Relaxed structures: amorphous SiO2/HfO2 with an oxide layer of 50% Gd and 50% Sn

Each slab has the added oxide between SiO2 below and HfO2 above. Learned potentials melted, quenched and relaxed it. DFT then relaxed only its middle, for up to 12 steps.

A slab (Gd4Hf24O110Si24Sn4), relaxed in r2SCAN:
166
Lattice="10.5 0 0 0 10.5 0 0 0 29" pbc="T T F"
O 4.682 3.587 5.097
O 3.889 1.062 5.181
O 7.399 4.626 5.209
O 5.248 6.187 5.174
O 4.439 8.883 5.271
O 2.062 2.992 5.534
O 0.279 1.008 5.613
Si 5.783 4.693 5.592
Si 3.622 2.554 5.82
O 9.86 3.636 5.785
O 9.553 6.292 5.943
O 8.658 9.953 5.87
Si 5.192 7.603 5.969
Si 4.602 10.347 5.978
O 6.201 0.14 6.146
Si 0.587 2.57 6.106
Si 8.778 4.847 6.109
O 6.732 8.081 6.246
O 0.325 8.695 6.38
Si 10.162 10.208 6.411
Si 7.301 9.563 6.648
Si 10.303 7.266 7.034
O 5.727 4.439 7.185
O 4.367 7.405 7.339
O 3.867 2.398 7.439
O 4.069 10.345 7.523
O 0.714 2.523 7.721
O 8.222 4.952 7.656
O 1.017 6.368 7.65
O 10.142 0.188 7.965
Si 6.739 4.906 8.342
O 9.318 7.638 8.278
O 7.586 9.566 8.251
Si 4.22 1.172 8.465
Si 10.347 1.604 8.732
Si 4.479 6.776 8.813
O 8.942 2.326 9.012
O 5.978 6.17 9.009
O 3.202 5.851 9.054
O 5.635 1.348 9.185
Si 1.708 6.588 9.158
O 1.929 8.246 9.234
Si 8.508 8.673 9.247
O 6.766 3.773 9.467
O 3.319 0.287 9.655
O 4.386 8.126 9.794
Si 3.097 9.15 9.994
O 0.748 1.547 10.078
Si 7.978 2.975 10.126
O 9.475 9.622 10.171
O 7.539 8.037 10.395
O 1.119 5.931 10.492
Si 5.924 1.105 10.782
O 7.419 1.717 10.991
O 8.687 4.061 11.103
O 5.94 10.06 11.228
O 4.881 2.024 11.574
O 2.645 9.174 11.558
Si 0.934 1.635 11.674
Si 6.829 8.757 11.689
Si 9.671 9.66 11.775
O 10.283 0.614 12.242
O 2.417 1.481 12.21
O 0.167 8.488 12.201
O 0.515 3.125 12.259
Gd 1.893 5.112 12.419
O 8.153 9.596 12.437
O 6.128 7.781 12.703
Si 1.73 8.563 12.746
Si 3.796 2.184 12.771
Sn 9.175 3.487 12.876
O 3.525 3.769 13.054
O 2.253 7.082 13.281
O 7.825 2.398 13.647
O 4.332 1.454 14.075
O 1.717 9.416 14.097
Hf 7.767 0.467 14.258
O 9.422 4.422 14.594
O 6.276 9.8 14.6
O 1.539 4.429 14.743
Gd 5.675 7.549 14.859
O 9.306 10.073 14.917
O 5.825 4.908 15.026
Gd 3.785 4.337 15.49
Si 0.238 4.032 15.646
Hf 2.388 8.227 15.573
O 3.996 9.304 15.605
Hf 5.029 0.551 15.718
O 6.877 1.475 15.785
Gd 7.379 3.697 15.783
O 3.656 6.665 15.799
O 0.028 2.439 16.011
O 7.594 7.459 15.966
O 0.421 7.613 16.006
Sn 9.227 8.594 16.182
O 4.079 2.352 16.538
O 0.018 5.017 16.876
O 1.959 0.121 17.65
O 8.039 4.866 17.556
O 9.46 10.103 17.6
O 2.213 7.975 17.689
O 5.546 7.954 17.661
O 5.086 0.23 17.771
Sn 0.235 1.284 17.796
O 2.365 5.419 17.821
O 5.392 5.38 17.803
Hf 0.556 6.626 17.958
Hf 7.172 6.708 17.992
O 9.138 7.493 17.995
Hf 3.913 6.836 18.166
Sn 3.492 1.499 18.263
O 1.727 2.586 18.406
O 9.572 2.519 18.705
Hf 8.691 4.056 19.309
Hf 5.647 9.481 19.316
O 7.022 3.004 19.365
O 3.932 3.08 19.422
Hf 2.144 4.247 19.41
O 7.269 8.182 19.424
Hf 2.013 9.343 19.384
Hf 5.562 4.22 19.469
O 0.423 8.12 19.534
Hf 9.036 9.256 19.46
O 0.292 5.279 19.639
O 3.849 8.308 19.57
O 0.295 0.198 19.784
O 7.325 0.078 19.851
O 3.634 0.3 19.877
O 3.763 5.592 19.883
O 7.194 5.611 19.854
O 2.004 4.364 21.485
O 5.503 4.364 21.484
O 8.998 4.365 21.487
O 2.014 9.614 21.481
O 5.515 9.613 21.485
O 9.009 9.616 21.481
O 2.006 1.643 21.674
O 5.508 1.642 21.681
O 9.007 1.646 21.678
O 2.008 6.892 21.678
O 5.51 6.893 21.681
O 9.009 6.893 21.68
Hf 0.257 0.531 21.96
Hf 3.757 0.529 21.964
Hf 7.258 0.529 21.968
Hf 0.257 5.78 21.967
Hf 3.758 5.78 21.965
Hf 7.257 5.778 21.969
Hf 2.004 3.115 23.068
Hf 5.504 3.117 23.07
Hf 9.004 3.116 23.071
Hf 2.011 8.367 23.066
Hf 5.512 8.366 23.071
Hf 9.011 8.366 23.068
O 0.249 4.411 23.441
O 3.753 4.414 23.442
O 7.247 4.411 23.445
O 0.26 9.662 23.433
O 3.762 9.665 23.442
O 7.263 9.662 23.444
O 0.256 1.968 23.491
O 3.752 1.971 23.49
O 7.256 1.969 23.495
O 0.261 7.22 23.495
O 3.759 7.223 23.49
O 7.261 7.219 23.496

A slab (Gd4Hf24O110Si24Sn4), relaxed in r2SCAN:
166
Lattice="10.5 0 0 0 10.5 0 0 0 29" pbc="T T F"
O 6.951 3.549 5.046
O 6.337 0.711 5.116
O 4.456 2.57 5.417
O 8.089 6.135 5.372
O 9.718 8.455 5.429
Si 6.037 2.273 5.558
O 7.079 8.586 5.598
O 1.895 8.942 5.58
O 0.237 0.528 5.723
Si 7.242 4.876 6.019
Si 8.378 7.651 5.964
Si 0.393 9.435 6.022
Si 6.135 9.835 6.038
O 2.039 2.406 6.053
O 3.613 6.975 6.108
O 4.548 9.423 6.088
O 5.799 5.492 6.412
Si 3.227 8.515 6.435
O 9.952 2.892 6.544
Si 0.662 1.818 6.629
Si 3.451 2.865 6.673
O 3.433 4.455 6.955
Si 4.321 5.8 6.978
O 6.229 2.314 7.155
O 8.01 4.345 7.363
O 6.647 10.227 7.535
O 8.595 7.397 7.551
O 0.296 9.447 7.635
Si 8.977 3.139 7.827
O 2.76 8.645 8.009
O 3.767 2.085 8.09
Si 6.831 1.205 8.156
O 0.946 1.65 8.24
O 8.358 1.677 8.258
O 4.397 6.359 8.475
Si 1.286 8.733 8.697
O 0.512 7.299 8.874
Si 9.369 7.343 8.989
O 9.845 3.523 9.127
O 5.983 1.532 9.488
Si 4.596 2.404 9.479
Si 0.432 2.394 9.585
O 4.872 4.028 9.727
Si 4.338 5.593 9.922
O 8.859 8.644 9.865
O 9.147 6.062 10.005
O 1.428 9.493 10.066
O 1.683 3.205 10.156
O 2.884 5.41 10.611
O 3.799 1.731 10.705
O 10.32 1.487 10.759
O 4.985 6.707 10.933
Si 2.012 4.256 11.32
Si 9.832 5.971 11.491
Si 8.882 8.659 11.498
O 0.638 5.035 11.737
O 10.175 7.59 11.866
Si 9.487 1.274 12.141
O 7.568 7.999 12.126
Gd 1.825 9.193 12.06
O 9.254 10.128 12.096
O 8.237 2.345 12.248
Si 3.414 1.781 12.262
Si 4.62 7.462 12.34
O 4.8 9.119 12.351
O 2.811 3.346 12.469
O 8.713 5.411 12.542
O 2.227 0.765 12.723
O 3.024 7.401 12.802
O 4.67 1.141 13.097
O 10.265 1.676 13.502
O 5.452 6.722 13.491
Sn 7.446 6.727 13.678
Si 4.942 10.122 13.701
Sn 8.702 3.539 13.801
O 1.024 8.963 14.149
O 10.365 4.361 14.519
O 7.301 4.896 14.547
O 8.851 7.902 14.539
O 6.285 10.063 14.558
O 3.794 9.369 14.716
Gd 1.429 1.194 14.884
Hf 2.585 7.567 14.911
Si 10.281 8.392 15.06
O 2.754 5.69 15.226
O 8.341 2.551 15.492
O 3.618 1.216 15.56
O 0.62 7.111 15.675
O 6.679 7.183 15.744
O 5.049 3.804 15.895
Hf 1.018 4.935 15.898
O 9.804 9.705 15.907
O 1.85 3.112 16.191
Sn 6.07 5.392 16.204
Gd 7.387 9.227 16.221
O 1.721 0.025 16.81
Sn 3.715 2.755 16.835
O 2.996 8.037 16.82
Hf 3.751 10.055 16.829
Hf 8.57 3.161 17.275
O 7.592 4.913 17.434
O 10.312 4.66 17.501
O 5.548 9.146 17.589
O 10.046 1.849 17.81
Hf 10.467 10.31 17.767
O 4.521 1.161 17.903
O 8.514 9.755 18.217
O 7.14 2.18 18.259
O 5.4 5.713 18.271
O 0.38 8.467 18.309
O 2.22 5.664 18.553
Hf 2.221 7.797 18.703
O 3.913 3.372 18.799
O 3.309 9.51 18.929
O 8.964 6.407 19.256
Hf 5.579 1.968 19.372
Hf 0.159 5.325 19.379
Hf 7.258 5.396 19.367
Hf 5.133 8.842 19.52
O 8.895 3.824 19.57
Hf 4.015 5.246 19.579
Hf 10.148 2.226 19.766
Gd 9.091 8.467 19.832
O 0.268 0.294 19.867
O 3.833 7.236 19.88
O 6.017 0.121 20.149
O 1.012 3.586 20.136
O 6.583 7.296 20.109
O 6.076 3.881 20.179
O 0.887 7.072 20.222
O 4.88 1.928 21.771
O 10.131 1.928 21.764
O 4.881 5.428 21.772
O 10.131 5.429 21.766
O 4.882 8.927 21.771
O 10.132 8.927 21.767
O 2.159 1.923 21.966
O 7.407 1.923 21.967
O 2.159 5.423 21.965
O 7.407 5.424 21.966
O 2.16 8.923 21.963
O 7.409 8.922 21.967
Hf 1.047 0.173 22.25
Hf 1.046 3.673 22.249
Hf 1.046 7.173 22.249
Hf 6.296 0.172 22.256
Hf 6.295 3.673 22.255
Hf 6.295 7.173 22.255
Hf 3.631 1.922 23.356
Hf 8.884 1.922 23.35
Hf 3.631 5.422 23.355
Hf 8.883 5.423 23.351
Hf 3.631 8.921 23.354
Hf 8.884 8.921 23.353
O 4.927 0.175 23.728
O 10.178 0.177 23.723
O 4.927 3.675 23.729
O 10.178 3.674 23.721
O 4.927 7.176 23.729
O 10.179 7.176 23.724
O 2.486 0.173 23.778
O 7.739 0.172 23.779
O 2.486 3.674 23.777
O 7.738 3.673 23.777
O 2.486 7.173 23.776
O 7.738 7.172 23.78

A slab (Gd4Hf24O110Si24Sn4), relaxed in r2SCAN:
166
Lattice="10.5 0 0 0 10.5 0 0 0 29" pbc="T T F"
O 7.549 8.555 5.085
O 10.416 8.448 5.221
O 9.002 6.321 5.266
O 5.518 10.246 5.429
O 6.22 2.295 5.616
Si 8.935 7.883 5.626
O 3.552 1.296 5.726
O 8.865 1.651 5.809
O 2.268 9.375 5.838
O 2.024 6.709 5.878
O 0.997 1.225 5.955
O 0.493 4.634 6.024
Si 5.123 1.172 6.106
O 8.237 4.099 6.076
Si 1.264 8.144 6.125
Si 6.49 9.203 6.163
Si 7.66 2.62 6.328
Si 9.44 5.14 6.294
Si 2.34 0.419 6.36
Si 1.809 5.321 6.745
Si 10.136 1.412 6.779
O 3.163 4.462 7.047
O 5.609 8.139 7.019
O 8.773 8.165 7.234
O 7.305 10.165 7.212
O 9.89 0.076 7.658
O 5.156 1.197 7.744
O 0.75 8.021 7.674
O 10.246 2.674 7.808
O 9.471 5.821 7.772
O 7.465 2.416 7.932
Si 8.641 9.618 7.936
O 2.434 0.303 7.97
O 1.423 5.681 8.298
O 5.323 3.706 8.444
Si 4.047 4.688 8.439
O 4.529 6.225 8.45
Si 0.167 6.698 8.47
Si 5.025 7.752 8.495
Si 6.013 2.256 8.641
O 3.753 8.69 8.911
Si 9.779 3.218 9.309
Si 3.029 10.061 9.323
O 8.631 4.338 9.358
O 8.37 9.462 9.506
O 6.222 7.836 9.572
O 0.713 3.75 9.826
O 3.227 4.415 9.853
O 10.285 7.109 9.972
O 6.159 1.776 10.155
O 4.051 0.382 10.28
O 1.868 9.582 10.348
Si 7.242 8.741 10.422
O 9.344 2.171 10.51
Si 1.981 3.91 10.759
Si 5.428 0.667 11.098
O 6.357 9.825 11.202
O 2.366 2.463 11.416
Si 9.724 7.604 11.418
O 8.1 7.816 11.451
O 10.451 8.973 11.885
Si 1.531 9.353 11.915
Si 9.256 2.511 12.124
O 1.488 4.783 12.093
O 9.347 4.117 12.431
O 5.261 1.116 12.636
O 10.082 6.549 12.562
O 1.858 0.19 12.757
Si 1.733 1.792 12.763
O 7.944 1.909 12.775
O 2.325 8.233 12.815
O 0.119 2.021 12.898
Si 0.084 5.064 12.922
Sn 4.401 3.581 13.897
O 2.586 2.404 13.99
Sn 6.735 1.077 14.119
O 7.071 9.664 14.495
O 0.21 5.064 14.567
Sn 2.712 8.559 14.741
Gd 6.648 7.56 14.907
O 5.339 2.139 15.127
O 4.246 7.29 15.079
O 8.971 7.694 15.186
O 3.456 10.205 15.286
O 8.189 1.313 15.65
O 3.493 4.173 15.736
Hf 10.112 6.436 16.006
Gd 3.148 1.687 16.074
O 6.017 5.471 16.062
O 1.288 7.929 16.054
Gd 9.599 2.925 16.264
Gd 8.723 9.755 16.29
O 0.879 1.548 16.517
Sn 4.081 5.877 16.504
O 8.701 5.157 16.646
O 7.069 8.252 16.823
Hf 6.871 4.808 17.796
O 2.927 6.713 17.912
O 7.896 3.006 17.99
O 10.338 7.001 18.005
O 2.801 2.687 18.11
O 10.358 10.012 18.172
O 2.411 10.191 18.22
O 10.441 3.064 18.334
O 5.447 3.324 18.284
O 7.738 10.341 18.272
O 5.569 6.604 18.366
Hf 1.394 8.399 18.358
O 5.245 10.299 18.394
Hf 1.226 1.439 18.559
Hf 6.444 8.574 18.641
Hf 6.558 1.525 18.714
O 8.038 5.195 19.431
Hf 3.908 3.244 19.779
Hf 9.155 3.331 19.77
Hf 3.992 6.541 19.794
Hf 9.43 6.645 19.811
O 8.077 8.283 19.752
Hf 3.78 10.152 19.803
Hf 9.179 10.174 19.796
O 2.76 8.309 19.852
O 2.808 4.915 20.044
O 2.726 1.419 20.102
O 8.012 1.544 20.078
O 0.007 1.33 20.225
O 0.111 8.437 20.195
O 5.287 1.545 20.263
O 5.233 4.93 20.322
O 10.419 4.958 20.308
O 5.226 8.448 20.274
O 4.164 3.211 21.899
O 9.417 3.215 21.89
O 4.166 6.708 21.899
O 9.417 6.707 21.889
O 4.17 10.208 21.897
O 9.42 10.207 21.889
O 1.444 3.203 22.091
O 6.691 3.207 22.094
O 1.444 6.703 22.093
O 6.693 6.706 22.095
O 1.447 10.204 22.088
O 6.694 10.206 22.09
Hf 0.334 1.452 22.373
Hf 5.582 1.456 22.383
Hf 0.331 4.953 22.376
Hf 5.579 4.957 22.384
Hf 0.334 8.452 22.374
Hf 5.582 8.457 22.383
Hf 2.915 3.202 23.483
Hf 8.169 3.206 23.477
Hf 2.916 6.702 23.483
Hf 8.17 6.704 23.478
Hf 2.917 10.202 23.481
Hf 8.171 10.205 23.475
O 9.464 1.458 23.843
O 9.464 8.455 23.845
O 1.77 1.451 23.904
O 4.212 1.456 23.855
O 7.025 1.455 23.904
O 1.769 4.951 23.906
O 4.21 4.957 23.858
O 7.022 4.956 23.907
O 9.463 4.958 23.85
O 1.77 8.454 23.905
O 4.212 8.455 23.854
O 7.024 8.457 23.905

A slab (Gd4Hf24O110Si24Sn4), relaxed in r2SCAN:
166
Lattice="10.5 0 0 0 10.5 0 0 0 29" pbc="T T F"
O 6.747 2.186 5.144
O 5.884 4.93 5.057
O 7.482 9.965 5.21
O 4.007 6.961 5.342
O 6.456 7.503 5.355
O 4.28 2.982 5.506
O 2.08 8.963 5.55
O 2.395 1.121 5.625
Si 5.82 3.424 5.713
O 1.711 3.65 5.71
O 1.597 6.34 5.679
Si 5.43 6.338 5.785
Si 7.099 0.85 6.01
Si 2.645 7.499 6.031
Si 7.484 8.54 6.021
Si 2.865 2.581 6.146
O 9.919 5.189 6.129
O 8.898 7.745 6.068
Si 1.023 4.974 6.321
Si 1.762 10.338 6.38
O 0.201 0.15 6.71
O 5.765 0.5 6.91
O 8.332 1.097 7.03
Si 9.241 6.435 6.958
O 6.34 3.605 7.254
O 5.428 6.012 7.4
O 7.943 5.783 7.65
O 2.886 7.628 7.636
O 7.07 8.876 7.569
O 3.097 2.569 7.746
Si 9.657 0.679 7.84
O 2.472 10.2 7.824
O 1.308 4.886 7.923
Si 6.574 5.019 8.037
O 10.321 6.966 8.079
Si 6.027 9.979 8.16
O 10.076 2.051 8.634
Si 3.154 8.936 8.558
O 4.735 9.194 8.688
Si 0.472 5.755 8.99
O 9.429 10.076 9.015
O 6.562 0.417 9.328
Si 3.086 2.74 9.344
O 9.944 4.582 9.519
O 6.578 4.853 9.631
Si 10.486 3.055 9.837
O 3.893 4.006 9.854
O 3.614 1.341 10.038
O 1.582 2.97 9.984
O 2.571 8.696 10.023
O 1.13 6.37 10.332
Si 9.188 9.666 10.56
O 9.047 8.038 10.692
Si 6.774 0.963 10.824
O 7.089 2.545 10.802
Si 6.762 4.133 11.077
O 8.008 0.008 11.292
O 9.928 2.812 11.364
O 10.482 10.066 11.481
Si 3.91 1.112 11.639
Si 2.971 8.702 11.563
Sn 10.29 6.906 11.725
O 5.497 0.71 11.773
O 8.139 4.716 11.783
Gd 3.533 4.46 11.924
O 3.991 7.617 12.132
O 3.173 10.21 12.104
O 5.625 4.408 12.156
Si 9.43 3.962 12.414
O 1.563 8.271 12.402
O 3.462 2.376 12.494
O 0.004 5.196 12.63
Si 0.377 9.378 12.874
O 9.892 8.122 13.386
O 9.242 3.335 13.903
O 2.911 5.369 14.052
O 0.645 10.287 14.103
Gd 3.688 7.386 14.271
O 5.764 6.621 14.981
O 2.181 8.432 15.542
O 1.047 3.222 15.737
Sn 9.563 4.141 15.702
O 0.324 5.753 15.709
Gd 0.034 8.016 15.689
Gd 0.512 1.099 15.773
Sn 2.217 4.801 15.823
O 4.793 8.738 16.007
O 7.842 5.19 16.123
Si 6.084 7.757 16.147
O 2.847 0.669 16.176
O 7.421 8.615 16.169
Sn 5.724 4.993 16.277
O 4.138 3.607 16.377
O 8.991 2.335 16.511
O 3.513 6.144 16.637
O 9.847 9.956 16.615
Hf 3.179 9.34 17.047
O 6.085 6.688 17.458
Hf 3.17 2.06 17.583
O 9.509 7.602 17.709
Hf 8.326 9.54 17.769
O 1.321 1.395 18.003
O 6.566 4.071 18.019
O 9.408 4.413 18.087
O 1.863 4.574 18.072
O 1.574 8.004 18.055
O 7.203 0.799 18.208
O 4.155 0.4 18.299
Hf 8.158 2.661 18.274
Hf 8.228 6.169 18.368
Hf 2.832 6.451 18.53
O 4.068 8.197 18.585
O 7.475 8.073 18.894
O 4.349 2.701 19.186
O 9.612 9.798 19.363
Hf 5.625 0.91 19.58
O 9.564 2.38 19.587
Hf 0.404 4.341 19.567
Hf 5.678 7.693 19.643
Hf 0.188 8.004 19.561
Hf 0.479 0.866 19.712
O 4.361 5.887 19.663
Hf 5.468 4.244 19.756
O 9.621 6.189 19.815
O 6.799 2.607 20.132
O 6.864 5.91 20.064
O 1.561 6.15 20.114
O 1.511 2.693 20.223
O 1.488 9.618 20.196
O 6.134 9.627 20.19
O 0.325 0.865 21.779
O 5.577 0.862 21.781
O 0.322 4.352 21.789
O 5.572 4.352 21.783
O 0.324 7.851 21.779
O 5.575 7.852 21.777
O 2.85 0.855 21.97
O 8.1 0.859 21.977
O 2.846 4.351 21.983
O 8.098 4.356 21.986
O 2.846 7.849 21.968
O 8.097 7.857 21.974
Hf 1.73 2.602 22.269
Hf 6.982 2.606 22.271
Hf 1.73 6.099 22.268
Hf 6.982 6.105 22.266
Hf 1.734 9.603 22.256
Hf 6.985 9.607 22.264
Hf 4.316 0.852 23.36
Hf 9.569 0.856 23.364
Hf 4.317 4.35 23.366
Hf 9.566 4.354 23.372
Hf 4.315 7.85 23.356
Hf 9.566 7.855 23.361
O 0.358 2.602 23.743
O 5.606 2.604 23.74
O 0.356 6.107 23.74
O 5.606 6.104 23.733
O 0.358 9.607 23.723
O 5.605 9.603 23.728
O 3.166 2.598 23.795
O 8.418 2.605 23.8
O 3.167 6.105 23.792
O 8.416 6.11 23.794
O 3.167 9.6 23.781
O 8.419 9.606 23.792

A slab (Gd4Hf24O110Si24Sn4), relaxed in r2SCAN:
166
Lattice="10.5 0 0 0 10.5 0 0 0 29" pbc="T T F"
O 0.84 8.941 5.155
O 9.098 7.178 5.398
O 3.725 9.862 5.418
O 5.346 7.885 5.474
O 6.382 10.398 5.609
O 1.665 0.791 5.722
O 8.989 4.465 5.66
O 8.192 1.866 5.815
O 2.261 3.598 5.886
O 4.191 5.452 5.851
O 6.791 5.821 5.875
Si 9.937 8.491 5.934
Si 2.143 9.735 5.859
Si 5.168 9.394 6.042
O 8.937 9.77 6.024
Si 8.383 5.905 6.144
Si 7.77 0.373 6.323
Si 5.375 6.476 6.273
Si 1.586 2.216 6.484
Si 9.028 3.075 6.512
O 0.037 2.566 6.69
Si 2.922 4.879 6.678
O 1.899 6.135 6.917
O 2.336 8.826 7.221
O 10.449 7.977 7.389
Si 1.474 7.513 7.697
O 5.347 9.317 7.671
O 8.534 5.994 7.769
O 7.542 0.557 7.918
O 2.355 1.893 7.871
O 5.153 6.781 7.87
O 8.458 3.424 8.01
O 3.437 4.273 8.109
Si 5.214 8.133 8.785
Si 2.932 2.97 8.924
Si 8.52 4.809 8.88
O 1.562 7.087 9.244
Si 7.359 0.926 9.456
O 10.025 4.666 9.487
O 6.617 7.96 9.626
O 4.138 2.235 9.714
O 3.96 8.338 9.774
O 5.952 0.242 9.937
O 1.815 3.403 9.995
O 7.601 5.491 10.049
O 8.802 0.48 10.13
O 7.179 2.444 10.119
O 9.278 7.568 10.183
Si 7.742 7.111 10.431
Si 0.455 3.983 10.608
Si 4.722 1.063 10.668
Sn 0.532 7.083 10.921
O 3.54 0.054 11.088
Si 3.304 8.943 11.143
O 10.166 2.715 11.272
Si 9.415 1.259 11.405
O 1.699 8.685 11.422
O 0.743 5.207 11.649
Si 6.852 2.533 11.755
O 5.445 1.716 11.972
O 7.547 7.476 12.012
O 10.474 0.417 12.274
O 8.146 1.664 12.38
O 6.717 3.948 12.405
O 4.11 8.264 12.355
O 0.015 7.408 13.005
Sn 0.271 9.325 13.442
Si 7.294 7.197 13.562
O 5.766 6.624 13.692
O 2.105 1.671 14.069
Gd 9.986 2.132 14.234
Sn 4.787 8.444 14.152
O 8.284 6.138 14.26
Gd 6.274 4.564 14.392
O 6.907 8.625 14.427
O 1.949 9.494 14.389
O 9.172 10.039 14.373
O 4.36 10.339 14.563
Hf 0.005 6.134 14.723
Si 2.776 0.354 14.778
O 8.078 3.025 14.848
O 0.256 4.151 15.108
O 3.975 4.698 15.239
O 1.968 6.368 15.181
O 4.361 7.435 15.802
Gd 2.221 3.044 15.876
Si 3.393 6.078 15.858
Sn 7.952 9.665 15.914
O 10.089 7.529 15.961
O 10.393 1.206 16.053
O 7.087 0.975 16.241
O 2.823 0.862 16.311
Si 7.501 2.583 16.29
O 6.16 3.526 16.326
O 6.573 9.096 17.428
Gd 4.81 0.749 17.46
O 8.559 2.905 17.507
O 3.599 5.927 17.515
O 9.109 9.487 17.528
O 3.619 2.878 17.594
O 9.014 5.873 17.818
O 3.91 9.279 17.825
Hf 0.04 0.608 17.934
O 0.97 2.615 17.895
O 0.99 5.851 17.884
O 6.205 5.943 17.874
O 1.094 9.371 17.912
Hf 10.319 7.624 18.023
Hf 5.037 7.666 18.09
Hf 5.128 4.168 18.183
Hf 10.188 4.262 18.274
O 6.02 2.386 18.396
O 8.934 0.792 19.199
O 3.564 0.795 19.332
Hf 7.679 5.975 19.334
Hf 2.555 9.458 19.333
Hf 7.702 9.491 19.292
Hf 7.659 2.385 19.435
Hf 2.488 2.501 19.354
Hf 2.405 5.942 19.381
O 8.868 7.778 19.447
O 3.639 4.291 19.617
O 3.651 7.561 19.56
O 8.866 4.156 19.715
O 6.343 7.793 19.727
O 6.494 0.513 19.847
O 1.133 0.737 19.754
O 1.075 4.232 19.845
O 6.38 4.321 19.832
O 1.11 7.642 19.776
O 2.291 2.449 21.466
O 7.54 2.46 21.458
O 7.543 5.946 21.458
O 2.293 5.955 21.465
O 7.537 9.448 21.457
O 2.289 9.451 21.466
O 5.013 2.453 21.653
O 10.265 2.453 21.652
O 5.016 5.952 21.651
O 10.268 5.954 21.657
O 5.012 9.453 21.653
O 10.263 9.453 21.652
Hf 0.882 0.702 21.948
Hf 6.129 0.703 21.941
Hf 0.885 4.202 21.948
Hf 6.136 4.202 21.943
Hf 6.132 7.703 21.94
Hf 0.884 7.704 21.95
Hf 3.551 2.451 23.048
Hf 8.798 2.452 23.042
Hf 8.797 5.95 23.044
Hf 3.553 5.951 23.046
Hf 3.547 9.451 23.049
Hf 8.796 9.451 23.041
O 2.256 0.701 23.42
O 7.506 0.704 23.406
O 2.262 4.204 23.418
O 7.509 4.204 23.419
O 2.259 7.704 23.422
O 7.507 7.699 23.41
O 4.699 0.702 23.473
O 9.946 0.702 23.47
O 4.703 4.201 23.471
O 9.95 4.2 23.472
O 4.701 7.701 23.469
O 9.948 7.703 23.473
